Relaxed structures from a DFT study of a Si dangling bond (backed by three C) near the interface of Al2O3 on 4H-SiC(0001)

They can include metastable forms and reference structures, such as a clean host or a free molecule. Learned potentials proposed many of the starting structures, and made any amorphous part.

A reaction's end (Al50C75H5O82Si75, net moment 1 μB), relaxed in r2SCAN:
287
Lattice="11.0974 0 0 -0.4268 11.0892 0 0.2194 0.2714 24.2736" pbc="T T T"
C 8.173 0.792 0.139
C 10.333 3.11 0.24
C 7.311 3.74 0.239
C 4.28 4.454 0.166
C 6.484 6.667 0.191
C 0.459 8.229 0.156
C 5.598 9.621 0.235
C 0.029 0.134 0.306
C 5.175 1.517 0.311
C 3.467 7.548 0.307
C 8.681 8.918 0.277
C 2.216 2.348 0.357
C 1.3 5.267 0.396
C 9.463 5.99 0.432
C 2.635 10.41 0.527
Si 6.486 0.265 0.81
Si 8.613 2.52 0.797
Si 5.599 3.271 0.839
Si 4.75 6.199 0.756
Si 6.9 8.404 0.805
Si 0.88 9.927 0.847
Si 0.462 1.867 0.89
Si 7.73 5.456 0.888
Si 1.724 7.044 0.853
Si 8.995 10.691 0.888
Si 3.486 1.06 0.951
Si 2.64 4.064 0.996
Si 9.927 7.713 0.972
Si 3.957 9.206 0.998
Si 10.71 4.758 1.067
C 6.463 0.308 2.744
C 8.601 2.53 2.739
C 4.739 6.235 2.713
C 6.909 8.437 2.737
C 3.47 1.079 2.83
C 0.491 1.821 2.793
C 5.596 3.279 2.756
C 7.73 5.482 2.788
C 1.758 6.993 2.774
C 9.892 7.717 2.84
C 0.891 9.94 2.778
C 9.007 10.672 2.786
C 2.616 4.04 2.851
C 10.719 4.759 2.9
C 3.912 9.204 2.86
Si 1.754 0.571 3.413
Si 9.867 1.311 3.401
Si 6.889 2.039 3.367
Si 3.908 2.801 3.437
Si 8.995 4.246 3.433
Si 6.016 5.004 3.387
Si 3.048 5.775 3.412
Si 8.168 7.21 3.407
Si 5.196 7.947 3.391
Si 2.183 8.714 3.421
Si 10.292 9.451 3.425
Si 7.306 10.168 3.391
Si 4.34 10.93 3.43
Si 0.91 3.525 3.467
Si 0.068 6.496 3.462
C 1.756 0.566 5.315
C 9.865 1.313 5.311
C 6.879 2.046 5.285
C 3.897 2.793 5.331
C 0.908 3.523 5.349
C 9.003 4.26 5.33
C 6.016 5.009 5.298
C 3.04 5.758 5.318
C 0.06 6.487 5.348
C 8.161 7.219 5.312
C 5.18 7.952 5.303
C 2.181 8.702 5.323
C 10.293 9.448 5.321
C 7.302 10.172 5.299
C 4.323 10.925 5.322
Si 6.457 0.323 5.917
Si 3.464 1.061 5.933
Si 0.476 1.793 5.941
Si 8.575 2.538 5.933
Si 5.608 3.284 5.925
Si 2.616 4.027 5.945
Si 7.723 5.497 5.932
Si 4.745 6.238 5.936
Si 9.866 7.721 5.936
Si 6.88 8.45 5.927
Si 3.896 9.191 5.928
Si 0.904 9.931 5.941
Si 9.008 10.675 5.926
Si 10.718 4.757 5.95
Si 1.764 6.98 5.958
C 6.449 0.324 7.807
C 3.46 1.058 7.823
C 0.476 1.789 7.83
C 8.569 2.541 7.831
C 5.607 3.288 7.822
C 2.61 4.021 7.839
C 10.713 4.756 7.841
C 7.724 5.504 7.829
C 4.737 6.237 7.837
C 9.861 7.721 7.823
C 6.871 8.453 7.825
C 3.89 9.191 7.835
C 0.905 9.919 7.833
C 9.007 10.674 7.822
C 1.759 6.968 7.855
Si 8.145 0.81 8.443
Si 5.173 1.56 8.429
Si 2.186 2.291 8.449
Si 10.284 3.02 8.443
Si 8.578 8.948 8.443
Si 5.597 9.696 8.445
Si 7.303 3.792 8.476
Si 4.32 4.506 8.456
Si 1.323 5.24 8.48
Si 9.431 6.002 8.456
Si 6.441 6.726 8.458
Si 3.462 7.471 8.48
Si 0.469 8.194 8.466
Si 2.606 10.423 8.463
Si 10.724 11.147 8.452
C 8.133 0.806 10.34
C 5.168 1.57 10.303
C 10.275 3.004 10.325
C 9.432 6.016 10.335
C 8.565 8.95 10.344
C 10.728 11.124 10.348
C 2.19 2.288 10.353
C 7.307 3.814 10.415
C 4.314 4.502 10.359
C 1.313 5.22 10.399
C 6.424 6.733 10.366
C 3.452 7.475 10.402
C 0.465 8.175 10.367
C 5.598 9.709 10.355
C 2.605 10.425 10.374
Si 3.475 1.068 10.942
Si 0.475 1.776 10.913
Si 8.57 2.524 10.909
Si 6.855 8.463 10.896
Si 9 10.677 10.935
Si 6.423 0.355 10.977
Si 5.597 3.274 10.97
Si 2.607 4.001 10.969
Si 10.664 4.739 10.964
Si 7.755 5.573 11.04
Si 4.718 6.225 10.962
Si 1.735 6.941 10.993
Si 9.846 7.725 10.978
Si 3.905 9.217 10.987
Si 0.907 9.883 10.987
H 0.506 1.74 12.388
O 10.463 4.68 12.54
O 6.263 0.49 12.628
O 3.597 1.137 12.605
O 8.486 2.413 12.572
O 5.565 3.165 12.647
O 2.736 3.968 12.644
O 9.692 7.899 12.637
O 6.854 8.392 12.621
O 4.015 9.373 12.618
O 0.898 9.651 12.632
O 9.062 10.715 12.574
O 7.837 5.847 12.66
O 4.583 6.158 12.65
O 1.8 6.894 12.653
H 6.017 8.688 13.023
H 5.32 5.704 13.087
Al 4.294 10.963 13.547
Al 3.878 2.794 13.616
Al 8.153 7.392 13.637
Al 6.921 2.254 13.668
Al 9.382 4.013 13.738
Al 10.148 9.414 13.746
Al 9.594 1.02 13.787
Al 1.905 8.427 13.77
Al 2.688 5.457 13.881
O 10.378 2.583 14.175
O 10.532 11.098 14.409
O 7.719 3.735 14.538
O 7.983 0.998 14.624
O 4.98 1.702 14.604
O 8.645 8.887 14.649
O 2.704 10.116 14.582
O 2.878 7.101 14.742
O 2.106 1.749 14.801
O 3.952 4.319 14.751
O 0.396 8.64 14.8
O 1.297 4.597 14.915
Al 1.158 11.112 14.858
Al 0.766 2.858 15.075
O 9.743 5.201 15.071
O 5.238 10.328 15.087
O 7.571 6.792 15.259
Al 7.856 5.086 15.736
Al 6.689 11.153 15.807
Al 0.155 5.52 15.933
Al 3.877 9.561 16.036
Al 4.688 1.371 16.309
Al 8.095 8.378 16.305
Al 4.428 4.374 16.449
Al 2.896 7.158 16.505
O 11.054 2.401 16.644
Al 0.398 8.59 16.637
O 0.654 10.667 16.576
O 6.222 4.319 16.692
O 1.027 6.865 16.664
O 6.359 1.361 16.849
O 4.579 7.982 16.76
O 2.348 8.865 16.854
O 7.412 10.035 16.938
O 3.514 11.05 17.011
O 9.71 8.454 17.136
O 4.028 2.765 17.188
O 8.767 5.035 17.315
O 3.259 5.521 17.253
Al 0.295 0.921 17.52
Al 6.866 2.894 17.644
O 0.273 4.725 17.569
Al 9.977 3.581 17.698
O 7.226 7.494 17.789
O 8.54 2.513 17.895
Al 1.969 10.43 17.865
O 1.892 1.075 18.336
Al 1.808 5.216 18.339
Al 5.428 7.772 18.34
Al 8.53 6.425 18.393
O 9.731 11.292 18.519
O 0.616 8.99 18.57
Al 3.234 2.156 18.663
Al 7.166 10.293 18.733
Al 9.951 8.947 18.948
O 5.582 9.541 18.922
O 2.276 3.611 19.146
O 10.45 2.811 19.278
O 6.223 3.356 19.308
Al 9.164 1.462 19.366
O 5.526 6.218 19.445
O 9.767 7.184 19.401
O 2.627 10.01 19.443
O 7.379 0.823 19.532
O 4.568 1.148 19.526
O 3.748 7.828 19.511
O 1.606 6.419 19.631
Al 1.979 8.275 19.635
O 8.347 9.394 19.674
Al 4.271 10.413 19.737
O 8.205 5.37 19.79
Al 6.562 4.949 19.987
Al 0.845 3.077 20.084
Al 5.954 1.988 20.43
Al 4.43 6.822 20.752
O 1.315 1.643 20.949
Al 9.382 6.233 20.935
O 9.585 1.027 21.138
O 10.469 9.646 21.108
O 0.636 4.37 21.197
Al 1.458 6.017 21.436
Al 11.239 0.333 21.523
O 4.362 2.676 21.508
O 1.753 8.349 21.469
Al 8.562 9.186 21.473
O 4.409 10.164 21.491
O 3.389 5.601 21.572
O 8.213 7.384 21.663
O 5.62 7.748 21.74
O 7.19 2.27 21.81
O 6.461 5.04 21.802
O 10.881 6.813 21.771
Al 2.844 1.613 21.921
O 7.193 10.258 22.001
O 9.22 4.658 22.069
Al 2.856 9.543 22.255
O 2.071 11.062 22.311
Al 8.271 0.849 22.38
Al 0.036 8.469 22.449
Al 6.82 6.73 22.512
Al 7.663 3.882 22.561
Al 3.915 4.157 22.578
Al 5.631 9.43 22.553
Al 10.851 4.29 22.759
O 9.357 9.101 23.143
O 11.097 0.559 23.194
O 2.595 2.877 23.158
O 1.244 5.348 23.238
O 3.735 8.354 23.214
H 5.362 1.78 23.488
H 9.73 6.311 23.618

A reaction's end (Al50C75H5O82Si75, net moment 1 μB), relaxed in r2SCAN:
287
Lattice="11.0974 0 0 -0.4268 11.0892 0 0.2194 0.2714 24.2736" pbc="T T T"
C 8.173 0.791 0.139
C 10.333 3.109 0.24
C 7.311 3.739 0.239
C 4.28 4.454 0.167
C 6.484 6.666 0.191
C 0.459 8.228 0.157
C 5.598 9.62 0.235
C 0.029 0.133 0.307
C 5.175 1.516 0.311
C 3.467 7.548 0.307
C 8.681 8.917 0.277
C 2.217 2.347 0.357
C 1.3 5.266 0.396
C 9.463 5.99 0.432
C 2.634 10.409 0.528
Si 6.486 0.264 0.811
Si 8.613 2.519 0.797
Si 5.599 3.27 0.839
Si 4.75 6.198 0.757
Si 6.9 8.403 0.806
Si 0.88 9.926 0.847
Si 0.462 1.866 0.89
Si 7.729 5.455 0.888
Si 1.724 7.043 0.853
Si 8.995 10.69 0.888
Si 3.486 1.059 0.952
Si 2.641 4.063 0.996
Si 9.927 7.712 0.973
Si 3.957 9.206 0.998
Si 10.71 4.758 1.067
C 6.463 0.307 2.744
C 8.601 2.529 2.74
C 4.739 6.234 2.713
C 6.909 8.436 2.737
C 3.47 1.078 2.83
C 0.491 1.82 2.793
C 5.596 3.277 2.756
C 7.73 5.481 2.788
C 1.758 6.992 2.774
C 9.892 7.716 2.84
C 0.891 9.939 2.778
C 9.007 10.671 2.787
C 2.616 4.039 2.851
C 10.719 4.758 2.901
C 3.912 9.203 2.861
Si 1.754 0.57 3.414
Si 9.867 1.31 3.402
Si 6.889 2.038 3.367
Si 3.907 2.8 3.437
Si 8.995 4.245 3.433
Si 6.016 5.003 3.387
Si 3.048 5.774 3.412
Si 8.167 7.209 3.408
Si 5.196 7.946 3.391
Si 2.183 8.713 3.421
Si 10.292 9.45 3.426
Si 7.306 10.167 3.391
Si 4.34 10.929 3.43
Si 0.91 3.524 3.467
Si 0.068 6.495 3.462
C 1.755 0.565 5.315
C 9.864 1.312 5.311
C 6.879 2.045 5.285
C 3.896 2.792 5.331
C 0.908 3.522 5.349
C 9.003 4.259 5.33
C 6.016 5.008 5.299
C 3.04 5.756 5.318
C 0.06 6.486 5.348
C 8.161 7.217 5.312
C 5.18 7.951 5.304
C 2.181 8.7 5.324
C 10.293 9.447 5.322
C 7.302 10.171 5.3
C 4.323 10.924 5.323
Si 6.456 0.322 5.918
Si 3.463 1.06 5.934
Si 0.476 1.792 5.941
Si 8.575 2.537 5.933
Si 5.608 3.283 5.925
Si 2.616 4.026 5.945
Si 7.723 5.496 5.932
Si 4.745 6.237 5.937
Si 9.866 7.72 5.936
Si 6.88 8.448 5.927
Si 3.896 9.19 5.928
Si 0.903 9.93 5.941
Si 9.008 10.674 5.926
Si 10.717 4.756 5.95
Si 1.763 6.979 5.958
C 6.449 0.323 7.807
C 3.46 1.056 7.823
C 0.475 1.788 7.831
C 8.569 2.539 7.832
C 5.607 3.287 7.822
C 2.61 4.019 7.839
C 10.713 4.755 7.841
C 7.724 5.503 7.83
C 4.737 6.236 7.837
C 9.861 7.72 7.823
C 6.87 8.451 7.826
C 3.89 9.19 7.835
C 0.905 9.918 7.833
C 9.007 10.673 7.822
C 1.758 6.967 7.855
Si 8.145 0.809 8.444
Si 5.172 1.559 8.429
Si 2.186 2.289 8.449
Si 10.284 3.019 8.443
Si 8.578 8.947 8.443
Si 5.597 9.695 8.445
Si 7.303 3.791 8.477
Si 4.319 4.505 8.457
Si 1.323 5.239 8.48
Si 9.431 6.001 8.456
Si 6.441 6.724 8.459
Si 3.462 7.47 8.48
Si 0.469 8.193 8.466
Si 2.606 10.422 8.463
Si 10.724 11.145 8.452
C 8.132 0.805 10.341
C 5.168 1.569 10.303
C 10.274 3.003 10.325
C 9.432 6.015 10.335
C 8.565 8.949 10.344
C 10.727 11.122 10.348
C 2.19 2.287 10.353
C 7.306 3.813 10.416
C 4.314 4.5 10.359
C 1.313 5.219 10.399
C 6.424 6.732 10.367
C 3.452 7.473 10.402
C 0.464 8.174 10.367
C 5.598 9.708 10.355
C 2.605 10.424 10.374
Si 3.474 1.067 10.942
Si 0.474 1.775 10.913
Si 8.569 2.522 10.909
Si 6.855 8.462 10.897
Si 9 10.676 10.935
Si 6.422 0.354 10.978
Si 5.597 3.273 10.971
Si 2.606 3.999 10.969
Si 10.663 4.738 10.964
Si 7.755 5.572 11.041
Si 4.718 6.223 10.963
Si 1.735 6.94 10.993
Si 9.846 7.724 10.978
Si 3.904 9.215 10.987
Si 0.907 9.882 10.986
H 0.505 1.74 12.389
O 10.463 4.679 12.54
O 6.262 0.488 12.628
O 3.596 1.135 12.605
O 8.485 2.412 12.572
O 5.564 3.164 12.648
O 2.735 3.967 12.644
O 9.692 7.898 12.637
O 6.855 8.391 12.622
O 4.013 9.37 12.619
O 0.899 9.651 12.631
O 9.062 10.714 12.575
O 7.838 5.846 12.661
O 4.582 6.156 12.651
O 1.8 6.893 12.653
H 6.017 8.684 13.025
H 5.316 5.697 13.088
Al 4.293 10.962 13.548
Al 3.873 2.791 13.618
Al 8.155 7.391 13.637
Al 6.92 2.253 13.668
Al 9.382 4.013 13.738
Al 10.149 9.414 13.746
Al 9.594 1.02 13.787
Al 1.907 8.427 13.769
Al 2.689 5.457 13.88
O 10.377 2.583 14.174
O 10.533 11.099 14.409
O 7.719 3.734 14.538
O 7.983 0.997 14.624
O 4.979 1.7 14.605
O 8.646 8.886 14.649
O 2.705 10.117 14.583
O 2.879 7.102 14.742
O 2.107 1.751 14.798
O 3.951 4.318 14.751
O 0.398 8.64 14.8
O 1.297 4.597 14.915
Al 1.159 11.113 14.858
Al 0.766 2.859 15.075
O 9.743 5.2 15.071
O 5.239 10.326 15.087
O 7.572 6.791 15.259
Al 7.856 5.085 15.736
Al 6.69 11.152 15.806
Al 0.155 5.52 15.933
Al 3.877 9.561 16.037
Al 4.689 1.37 16.31
Al 8.096 8.377 16.305
Al 4.428 4.373 16.449
Al 2.896 7.158 16.505
O 11.055 2.401 16.644
Al 0.399 8.59 16.636
O 0.655 10.668 16.575
O 6.222 4.318 16.693
O 1.027 6.865 16.663
O 6.361 1.36 16.849
O 4.579 7.981 16.761
O 2.348 8.865 16.854
O 7.413 10.034 16.938
O 3.515 11.049 17.012
O 9.711 8.453 17.136
O 4.029 2.765 17.188
O 8.768 5.034 17.316
O 3.259 5.52 17.252
Al 0.295 0.921 17.52
Al 6.866 2.893 17.643
O 0.274 4.725 17.569
Al 9.977 3.58 17.697
O 7.226 7.494 17.789
O 8.54 2.513 17.896
Al 1.97 10.43 17.866
O 1.893 1.075 18.336
Al 1.809 5.216 18.339
Al 5.429 7.772 18.341
Al 8.531 6.424 18.393
O 9.732 11.292 18.519
O 0.616 8.99 18.57
Al 3.235 2.155 18.663
Al 7.166 10.293 18.733
Al 9.952 8.947 18.947
O 5.583 9.541 18.922
O 2.276 3.611 19.146
O 10.451 2.811 19.278
O 6.224 3.356 19.308
Al 9.164 1.462 19.366
O 5.526 6.217 19.445
O 9.767 7.183 19.401
O 2.627 10.009 19.443
O 7.38 0.823 19.532
O 4.569 1.147 19.526
O 3.748 7.828 19.512
O 1.607 6.419 19.631
Al 1.98 8.274 19.635
O 8.348 9.393 19.674
Al 4.272 10.412 19.737
O 8.205 5.37 19.79
Al 6.562 4.948 19.987
Al 0.845 3.077 20.084
Al 5.954 1.987 20.43
Al 4.43 6.821 20.752
O 1.315 1.643 20.949
Al 9.382 6.232 20.935
O 9.585 1.027 21.138
O 10.469 9.646 21.108
O 0.637 4.37 21.197
Al 1.459 6.016 21.437
Al 11.238 0.333 21.523
O 4.363 2.676 21.508
O 1.753 8.348 21.469
Al 8.562 9.186 21.473
O 4.409 10.163 21.491
O 3.389 5.601 21.572
O 8.213 7.383 21.663
O 5.621 7.747 21.741
O 7.19 2.269 21.81
O 6.461 5.04 21.802
O 10.881 6.812 21.771
Al 2.844 1.612 21.921
O 7.194 10.257 22.002
O 9.22 4.657 22.069
Al 2.856 9.543 22.255
O 2.072 11.062 22.311
Al 8.271 0.849 22.38
Al 0.037 8.469 22.45
Al 6.82 6.729 22.512
Al 7.664 3.881 22.561
Al 3.915 4.156 22.578
Al 5.631 9.429 22.554
Al 10.851 4.289 22.759
O 9.357 9.101 23.143
O 11.097 0.558 23.194
O 2.596 2.876 23.159
O 1.244 5.347 23.239
O 3.735 8.353 23.214
H 5.362 1.778 23.489
H 9.73 6.31 23.619

A reaction's end (Al50C75H5O82Si75, net moment 1 μB), relaxed in r2SCAN:
287
Lattice="11.0974 0 0 -0.4268 11.0892 0 0.2194 0.2714 24.2736" pbc="T T T"
C 8.167 0.79 0.132
C 0.466 8.214 0.144
C 10.326 3.098 0.223
C 7.309 3.741 0.232
C 4.281 4.45 0.165
C 6.499 6.674 0.188
C 5.601 9.623 0.227
C 0.031 0.082 0.28
C 5.171 1.516 0.306
C 2.208 2.33 0.343
C 3.474 7.546 0.289
C 8.71 8.913 0.259
C 1.301 5.254 0.384
C 9.466 5.988 0.425
C 2.642 10.402 0.527
Si 6.474 0.266 0.817
Si 8.603 2.526 0.801
Si 5.598 3.268 0.839
Si 4.755 6.197 0.754
Si 1.736 7.03 0.847
Si 6.882 8.414 0.823
Si 0.452 1.882 0.894
Si 7.733 5.455 0.892
Si 0.905 9.895 0.862
Si 8.962 10.723 0.925
Si 3.486 1.052 0.951
Si 2.642 4.055 0.994
Si 9.951 7.701 0.979
Si 3.96 9.198 0.995
Si 10.713 4.754 1.061
C 6.46 0.302 2.741
C 8.597 2.523 2.735
C 4.741 6.228 2.705
C 6.911 8.433 2.737
C 3.468 1.071 2.824
C 0.483 1.802 2.779
C 5.595 3.271 2.751
C 2.614 4.028 2.842
C 7.73 5.476 2.785
C 1.76 6.982 2.764
C 9.893 7.708 2.836
C 0.891 9.925 2.776
C 9.003 10.666 2.789
C 10.716 4.747 2.89
C 3.914 9.195 2.853
Si 1.757 0.558 3.416
Si 9.86 1.311 3.414
Si 6.883 2.032 3.375
Si 3.908 2.792 3.439
Si 8.992 4.24 3.438
Si 6.016 4.995 3.39
Si 3.05 5.764 3.412
Si 8.168 7.201 3.414
Si 5.193 7.936 3.397
Si 2.187 8.7 3.424
Si 10.294 9.439 3.433
Si 7.294 10.162 3.406
Si 4.336 10.921 3.434
Si 0.91 3.518 3.465
Si 0.07 6.484 3.463
C 1.752 0.556 5.307
C 9.861 1.302 5.308
C 6.875 2.033 5.286
C 3.895 2.782 5.324
C 0.906 3.51 5.339
C 9 4.248 5.326
C 6.016 4.997 5.293
C 3.04 5.746 5.31
C 0.056 6.475 5.34
C 8.158 7.209 5.309
C 5.179 7.941 5.3
C 2.18 8.69 5.316
C 10.289 9.438 5.317
C 7.298 10.16 5.301
C 4.32 10.914 5.317
Si 6.45 0.308 5.932
Si 3.461 1.052 5.936
Si 0.474 1.783 5.945
Si 8.57 2.526 5.941
Si 5.605 3.273 5.932
Si 2.615 4.015 5.947
Si 7.721 5.486 5.94
Si 4.746 6.225 5.942
Si 9.862 7.709 5.944
Si 6.876 8.436 5.943
Si 3.895 9.181 5.934
Si 0.901 9.92 5.942
Si 9.003 10.662 5.936
Si 10.714 4.745 5.953
Si 1.76 6.967 5.956
C 6.441 0.301 7.814
C 3.457 1.048 7.815
C 0.472 1.778 7.824
C 8.564 2.523 7.828
C 5.603 3.274 7.82
C 2.608 4.007 7.832
C 10.71 4.741 7.834
C 7.723 5.49 7.826
C 4.738 6.224 7.831
C 1.752 6.955 7.839
C 9.856 7.71 7.819
C 6.864 8.435 7.832
C 3.886 9.179 7.827
C 0.9 9.909 7.822
C 8.999 10.66 7.818
Si 5.169 1.544 8.437
Si 10.277 3.006 8.447
Si 10.715 11.135 8.448
Si 8.136 0.792 8.454
Si 2.183 2.277 8.452
Si 7.301 3.779 8.48
Si 4.318 4.496 8.46
Si 1.322 5.228 8.475
Si 9.429 5.99 8.462
Si 6.443 6.709 8.484
Si 3.456 7.456 8.468
Si 0.465 8.183 8.464
Si 8.568 8.933 8.463
Si 5.59 9.667 8.477
Si 2.603 10.414 8.458
C 8.115 0.782 10.344
C 5.165 1.552 10.303
C 10.264 2.989 10.323
C 9.438 6.003 10.332
C 8.554 8.936 10.345
C 10.715 11.118 10.33
C 2.185 2.274 10.352
C 7.306 3.794 10.4
C 4.311 4.488 10.36
C 1.315 5.208 10.38
C 6.43 6.698 10.381
C 3.443 7.45 10.362
C 0.465 8.17 10.355
C 5.578 9.662 10.386
C 2.598 10.419 10.354
Si 0.465 1.763 10.911
Si 8.552 2.501 10.911
Si 8.989 10.655 10.933
Si 6.401 0.307 10.989
Si 3.474 1.056 10.951
Si 5.602 3.259 10.964
Si 2.605 3.988 10.961
Si 10.674 4.729 10.957
Si 4.719 6.211 10.958
Si 1.732 6.93 10.98
Si 9.844 7.722 10.981
Si 6.852 8.421 11.027
Si 3.867 9.177 10.976
Si 0.898 9.887 10.965
Si 7.768 5.54 11.062
H 0.497 1.722 12.386
O 10.543 4.661 12.536
O 6.206 0.392 12.625
O 3.603 1.121 12.617
O 8.449 2.418 12.569
O 5.575 3.141 12.629
O 2.749 3.964 12.628
O 4.543 6.124 12.639
O 1.804 6.906 12.636
O 9.733 7.899 12.633
O 6.857 8.254 12.633
O 3.771 9.276 12.627
O 0.896 9.704 12.608
O 9.072 10.729 12.567
O 7.978 5.722 12.687
H 4.996 6.842 13.109
Al 4.273 10.877 13.528
Al 3.92 2.811 13.6
Al 8.108 7.424 13.587
Al 6.897 2.298 13.721
Al 9.349 4.087 13.687
Al 2.021 8.5 13.677
Al 10.165 9.426 13.724
Al 9.577 1.047 13.777
Al 2.724 5.468 13.848
O 10.343 2.622 14.156
O 10.503 11.121 14.424
O 7.966 1.01 14.615
O 5.052 1.784 14.617
O 7.721 3.74 14.565
O 8.685 8.887 14.641
O 2.732 10.172 14.613
O 3.927 4.301 14.743
O 2.938 7.133 14.709
O 2.078 1.737 14.808
O 0.482 8.731 14.766
Al 1.134 11.099 14.843
O 1.306 4.61 14.892
Al 0.751 2.872 15.031
O 9.745 5.222 15.067
O 5.212 10.365 15.113
O 7.579 6.806 15.263
H 5.327 6.291 15.614
Al 7.878 5.099 15.729
Al 6.69 11.151 15.788
Al 0.17 5.532 15.9
Al 3.868 9.607 16.063
Al 4.711 1.391 16.292
Al 8.113 8.381 16.265
Al 4.471 4.431 16.41
Al 2.902 7.175 16.471
O 11.046 2.428 16.63
O 1.034 6.894 16.611
Al 0.423 8.618 16.586
O 0.651 10.677 16.588
O 6.26 4.316 16.715
O 4.581 8.026 16.782
O 6.375 1.343 16.875
O 2.356 8.885 16.877
O 7.429 10.038 16.924
O 3.511 11.095 17.049
O 9.73 8.456 17.11
O 4.065 2.799 17.176
O 3.265 5.548 17.248
O 8.789 5.045 17.319
Al 0.29 0.945 17.493
Al 6.877 2.889 17.636
O 0.293 4.75 17.56
Al 9.993 3.6 17.679
O 7.239 7.507 17.794
O 8.551 2.53 17.909
Al 1.958 10.458 17.876
O 1.877 1.109 18.349
Al 1.832 5.22 18.321
Al 5.454 7.793 18.338
Al 8.537 6.428 18.379
O 10.166 0.234 18.523
Al 3.255 2.169 18.618
O 0.617 9.004 18.584
Al 7.187 10.315 18.708
Al 9.951 8.928 18.885
O 5.607 9.56 18.925
O 2.302 3.619 19.147
O 10.459 2.836 19.28
O 6.24 3.361 19.315
Al 9.174 1.493 19.355
O 5.522 6.234 19.446
O 9.774 7.189 19.392
O 4.57 1.163 19.539
O 3.762 7.876 19.546
O 2.62 10.04 19.459
O 7.397 0.834 19.55
O 1.632 6.427 19.625
Al 1.988 8.292 19.62
O 8.374 9.412 19.656
Al 4.278 10.422 19.717
O 8.2 5.399 19.797
Al 6.56 4.959 19.972
Al 0.869 3.066 20.059
Al 5.971 1.988 20.414
Al 4.44 6.839 20.755
Al 9.394 6.245 20.92
O 1.305 1.644 20.979
O 9.596 1.046 21.157
O 0.656 4.354 21.188
O 10.468 9.652 21.154
Al 1.478 5.988 21.409
Al 8.581 9.208 21.444
Al 11.234 0.334 21.495
O 4.373 2.694 21.521
O 1.758 8.386 21.462
O 4.432 10.179 21.48
O 3.398 5.614 21.578
O 8.255 7.412 21.686
O 5.645 7.759 21.741
O 7.19 2.279 21.817
O 6.472 5.059 21.8
O 10.907 6.805 21.756
Al 2.87 1.626 21.904
O 7.207 10.264 21.993
O 9.228 4.669 22.065
Al 2.883 9.565 22.229
O 2.112 11.087 22.343
Al 8.254 0.859 22.362
Al 0.103 8.456 22.414
Al 6.845 6.742 22.505
Al 5.647 9.437 22.537
Al 7.666 3.895 22.55
Al 3.923 4.165 22.575
Al 10.858 4.291 22.738
O 11.111 0.446 23.21
O 2.588 2.877 23.158
O 1.245 5.337 23.231
O 3.737 8.358 23.199
O 9.329 9.136 23.177
H 5.36 1.777 23.484
H 9.73 6.315 23.611
